Relaxed surfaces of TiNb2C3 (I41/amd)

Miller indices refer to the conventional cell with roughly a = 4.4 Å, c = 26.6 Å. A slab's termination, or an adsorbate's site, needn't be the most stable one. Unless it was free, the lattice is the bulk crystal's, which may come from another functional.

A (001) slab (12 C, 8 Nb and 4 Ti atoms), relaxed in r2SCAN with the first 8 atoms held:
24
Lattice="4.4352 0 0 0 4.4352 0 0 0 25.9069" pbc="T T F"
Nb 2.218 0 11.829
Nb 0 2.218 11.829
C 2.218 2.218 11.794
C 0 0 11.865
C 0 2.218 14.042
Ti 0 0 14.07
C 2.218 0 14.076
Nb 2.218 2.218 14.063
C 0 0 7.362
C 2.218 2.218 7.41
Ti 2.218 0 7.522
Nb 0 2.218 7.522
Nb 0 0 9.626
C 2.218 0 9.58
C 0 2.218 9.591
Ti 2.218 2.218 9.627
Ti 2.218 0 16.205
Nb 0 2.218 16.227
C 0 0 16.258
C 2.218 2.218 16.289
Nb 0 0 18.342
Nb 2.218 2.218 18.345
C 2.218 0 18.471
C 0 2.218 18.541

A (100) slab (60 C, 40 Nb and 20 Ti atoms), relaxed in r2SCAN:
120
Lattice="4.4352 0 0 0 26.6087 0 0 0 23.6504" pbc="T T F"
C 2.218 0.033 7.343
C 0 6.619 7.343
C 2.218 13.271 7.349
C 0 19.99 7.349
C 0 2.241 7.382
C 2.218 4.411 7.382
C 2.218 8.885 7.387
C 0 11.075 7.366
C 0 15.523 7.384
C 2.218 17.738 7.384
C 2.218 22.186 7.366
C 0 24.376 7.387
Nb 0 0.019 7.509
Ti 2.218 2.235 7.506
Ti 0 4.417 7.506
Nb 2.218 6.633 7.509
Nb 0 8.879 7.517
Ti 2.218 11.072 7.512
Nb 0 13.285 7.512
Nb 2.218 15.526 7.537
Nb 0 17.735 7.537
Nb 2.218 19.976 7.512
Ti 0 22.189 7.512
Nb 2.218 24.382 7.517
Nb 2.218 0.031 9.62
C 2.218 2.212 9.595
C 0 4.44 9.595
Nb 0 6.621 9.62
C 2.218 6.679 9.582
C 0 8.858 9.58
Nb 0 11.085 9.645
C 2.218 11.051 9.596
C 0 13.335 9.587
Nb 2.218 13.265 9.642
C 2.218 15.544 9.582
C 0 17.717 9.582
C 2.218 19.926 9.587
Nb 0 19.996 9.642
C 0 22.21 9.596
Nb 2.218 22.176 9.645
C 2.218 24.403 9.58
C 0 26.582 9.582
Nb 0 2.257 9.66
Nb 2.218 4.395 9.66
Ti 2.218 8.912 9.656
Ti 0 15.513 9.658
Ti 2.218 17.748 9.658
Ti 0 24.349 9.656
C 2.218 0.04 11.825
C 0 2.236 11.825
Ti 2.218 2.218 11.825
Ti 0 4.434 11.825
C 2.218 4.417 11.825
C 0 6.613 11.825
Nb 2.218 6.658 11.825
Nb 0 8.867 11.825
C 2.218 8.89 11.825
C 0 11.085 11.825
Ti 2.218 11.059 11.825
Nb 0 13.3 11.825
C 2.218 13.258 11.825
C 0 15.517 11.825
Nb 2.218 15.539 11.825
Nb 0 17.722 11.825
C 2.218 17.744 11.825
C 0 20.003 11.825
Nb 2.218 19.961 11.825
Ti 0 22.202 11.825
C 2.218 22.175 11.825
C 0 24.371 11.825
Nb 2.218 24.394 11.825
Nb 0 26.602 11.825
Nb 2.218 0.031 14.031
Nb 0 2.257 13.99
Nb 2.218 4.395 13.99
Nb 0 6.621 14.031
Ti 2.218 8.912 13.994
Nb 0 11.085 14.005
Nb 2.218 13.265 14.008
Ti 0 15.513 13.992
Ti 2.218 17.748 13.992
Nb 0 19.996 14.008
Nb 2.218 22.176 14.005
Ti 0 24.349 13.994
C 2.218 2.212 14.056
C 0 4.44 14.056
C 2.218 6.679 14.069
C 0 8.858 14.07
C 2.218 11.051 14.055
C 0 13.335 14.063
C 2.218 15.544 14.069
C 0 17.717 14.069
C 2.218 19.926 14.063
C 0 22.21 14.055
C 2.218 24.403 14.07
C 0 26.582 14.069
Nb 0 0.019 16.141
Ti 2.218 2.235 16.145
Ti 0 4.417 16.145
Nb 2.218 6.633 16.141
Nb 0 8.879 16.133
Ti 2.218 11.072 16.138
Nb 0 13.285 16.138
Nb 2.218 15.526 16.114
Nb 0 17.735 16.114
Nb 2.218 19.976 16.138
Ti 0 22.189 16.138
Nb 2.218 24.382 16.133
C 2.218 0.033 16.307
C 0 2.241 16.268
C 2.218 4.411 16.268
C 0 6.619 16.307
C 2.218 8.885 16.264
C 0 11.075 16.284
C 2.218 13.271 16.302
C 0 15.523 16.266
C 2.218 17.738 16.266
C 0 19.99 16.302
C 2.218 22.186 16.284
C 0 24.376 16.264
